Relaxed crystal structures

BaIn2Se (P4/mmm), relaxed in r2SCAN+rVV10:
{"group": "P4/mmm", "cell": {"a": 4.532, "c": 18.599}, "sites": [["Ba", "1a", 0, 0, 0], ["Se", "1c", 0.5, 0.5, 0], ["Se", "2g", 0, 0, 0.176], ["Ba", "2h", 0.5, 0.5, 0.1809], ["In", "2g", 0, 0, 0.3403], ["In", "2h", 0.5, 0.5, 0.3778], ["In", "2e", 0, 0.5, 0.5]]}

Sc3In2Se4 (P-3m1), relaxed in r2SCAN+rVV10:
{"group": "P-3m1", "cell": {"a": 3.792, "c": 17.064}, "sites": [["Sc", "1a", 0, 0, 0], ["Se", "2d", "1/3", "2/3", 0.0939], ["Sc", "2d", "2/3", "1/3", 0.1916], ["Se", "2c", 0, 0, 0.2783], ["In", "2d", "1/3", "2/3", 0.4322]]}

ScIn2Se2 (R-3m), relaxed in r2SCAN+rVV10:
{"group": "R-3m", "cell": {"a": 3.765, "c": 31.206}, "sites": [["Sc", "3a", 0, 0, 0], ["In", "6c", 0, 0, 0.2083], ["Se", "6c", 0, 0, 0.384]]}

CaInSe (P4/nmm), relaxed in r2SCAN+rVV10:
{"group": "P4/nmm", "origin": 2, "cell": {"a": 4.193, "c": 9.045}, "sites": [["In", "2a", 0.75, 0.25, 0], ["Ca", "2c", 0.25, 0.25, 0.3396], ["Se", "2c", 0.25, 0.25, 0.6651]]}

YInSe (P4/nmm), relaxed in r2SCAN+rVV10:
{"group": "P4/nmm", "origin": 2, "cell": {"a": 4.036, "c": 9.294}, "sites": [["In", "2a", 0.75, 0.25, 0], ["Y", "2c", 0.25, 0.25, 0.3076], ["Se", "2c", 0.25, 0.25, 0.6242]]}

In3TaSe2 (P-6m2), relaxed in PBEsol:
{"group": "P-6m2", "cell": {"a": 3.385, "c": 14.384}, "sites": [["In", "1e", "2/3", "1/3", 0], ["In", "2g", 0, 0, 0.1849], ["Ta", "1d", "1/3", "2/3", 0.5], ["Se", "2g", 0, 0, 0.3842]]}

HgIn2TaSe2 (P-6m2), relaxed in r2SCAN+rVV10:
{"group": "P-6m2", "cell": {"a": 3.383, "c": 14.643}, "sites": [["Hg", "1e", "2/3", "1/3", 0], ["In", "2g", 0, 0, 0.1874], ["Ta", "1d", "1/3", "2/3", 0.5], ["Se", "2g", 0, 0, 0.3855]]}

TaHg2In3Se2 (P-6m2), relaxed in r2SCAN+rVV10:
{"group": "P-6m2", "cell": {"a": 3.408, "c": 19.212}, "sites": [["In", "1a", 0, 0, 0], ["Hg", "2i", "2/3", "1/3", 0.1304], ["In", "2g", 0, 0, 0.2629], ["Ta", "1d", "1/3", "2/3", 0.5], ["Se", "2g", 0, 0, 0.4134]]}
